Relaxed structures: In0.1875Ga0.8125As0.6875Sb0.3125/AlAs0.375Sb0.625 on InP(001)

Each layer is strained to the substrate's lattice, and an alloy is one quasirandom cell.

A superlattice of the two layers (Al24As29Ga20In4Sb19), relaxed in r2SCAN:
96
Lattice="8.3226 0 0 0 8.3226 0 0 0 35.78" pbc="T T T"
Ga 4.051 0.012 0.667
In 0.124 0.091 0.71
Ga 4.121 4.145 0.72
Ga 0.039 4.088 0.808
As 6.207 4.124 2.143
Sb 6.15 0.023 2.231
As 2.118 4.134 2.206
As 2.193 0.017 2.276
Ga 6.215 6.118 3.615
Ga 2.121 6.223 3.595
Ga 2.145 2.091 3.652
Ga 6.182 2.193 3.711
As 0.005 6.153 4.928
As 0.022 2.167 4.979
As 4.166 6.225 5.04
As 4.14 2.091 5.161
Ga 0.07 4.182 6.401
Ga 4.082 4.211 6.461
Ga 4.174 8.263 6.534
In 8.297 8.302 6.474
As 2.064 4.276 7.844
Sb 6.244 4.174 7.956
As 2.15 8.196 7.964
As 6.167 8.289 8.057
In 2.119 2.123 9.331
Ga 2.032 6.183 9.427
Ga 6.189 2.005 9.457
Ga 6.299 6.292 9.54
As 0.034 6.148 10.921
Sb 8.264 2.163 11.008
Sb 4.134 6.225 11.06
Sb 4.201 2.095 11.152
In 0.097 8.204 12.534
Ga 8.31 4.267 12.581
Ga 4.196 4.193 12.727
Ga 4.064 8.297 12.663
As 2.06 4.194 14.026
As 6.282 4.215 14.12
As 2.138 8.304 14.154
Sb 6.192 8.288 14.178
Ga 2.069 2.121 15.445
Ga 2.099 6.213 15.501
Ga 6.274 2.191 15.582
Ga 6.24 6.147 15.676
As 0.07 2.11 16.941
As 4.11 2.128 16.887
As 0.075 6.222 16.969
As 4.102 6.204 16.985
Al 0.122 0.008 18.318
Al 4.057 0.037 18.272
Al 4.036 4.13 18.347
Al 0.142 4.161 18.361
As 2.109 0.026 19.812
Sb 6.231 0.026 19.784
Sb 6.239 4.141 19.809
As 2.1 4.141 19.871
Al 2.162 6.256 21.207
Al 2.094 2.072 21.284
Al 6.243 2.078 21.435
Al 6.14 6.25 21.36
As 0.039 2.077 22.749
As 4.133 2.078 22.754
Sb 0.028 6.25 22.804
As 4.114 6.248 22.755
Al 4.144 4.159 24.149
Al 4.145 0.006 24.152
Al 0.012 0.137 24.272
Al 0.014 4.029 24.268
Sb 2.117 0.046 25.831
Sb 6.202 0.044 25.831
Sb 2.119 4.118 25.836
Sb 6.202 4.12 25.834
Al 2.078 6.247 27.371
Al 6.247 6.248 27.41
Al 2.191 2.078 27.501
Al 6.113 2.077 27.533
Sb 0.017 2.078 29.021
As 4.125 2.067 29.018
Sb 0.029 6.25 29.024
Sb 4.137 6.258 29.004
Al 4.066 0.113 30.542
Al 4.068 4.051 30.48
Al 0.104 4.161 30.638
Al 0.115 0.007 30.658
As 2.149 4.13 32.033
As 2.13 0.039 32.106
Sb 6.213 0.042 32.113
Sb 6.184 4.129 32.064
Al 2.21 6.21 33.422
Al 2.107 2.126 33.531
Al 6.071 6.228 33.637
Al 6.228 2.109 33.749
Sb 0.039 6.134 34.943
As 0.064 2.21 34.975
As 4.102 2.095 35.052
As 4.075 6.228 35.069
